Relaxed surfaces of Ca4AlSi3 (Imm2)

Miller indices refer to the conventional cell with roughly a = 4.5 Å, b = 7.9 Å, c = 10.8 Å. A slab's termination, or an adsorbate's site, needn't be the most stable one. Unless it was free, the lattice is the bulk crystal's, which may come from another functional.

A (001) slab (3 Al, 12 Ca and 9 Si atoms), relaxed in PBEsol with the first 8 atoms held:
24
Lattice="4.4834 0 0 0 7.9449 0 0 0 28.9202" pbc="T T F"
Ca 2.242 2.04 12.932
Ca 2.242 5.905 12.932
Al 0 0 13.701
Si 0 3.972 13.764
Si 0 2 15.215
Si 0 5.945 15.215
Ca 2.242 3.972 15.933
Ca 2.242 0 15.988
Ca 0 1.899 7.587
Ca 0 6.046 7.587
Al 2.242 3.972 8.2
Si 2.242 0 8.376
Si 2.242 1.998 9.785
Si 2.242 5.946 9.785
Ca 0 0 10.525
Ca 0 3.972 10.55
Ca 0 1.936 18.357
Ca 0 6.009 18.357
Al 2.242 3.972 19.122
Si 2.242 0 19.183
Si 2.242 1.96 20.645
Si 2.242 5.985 20.645
Ca 0 0 21.331
Ca 0 3.972 21.332
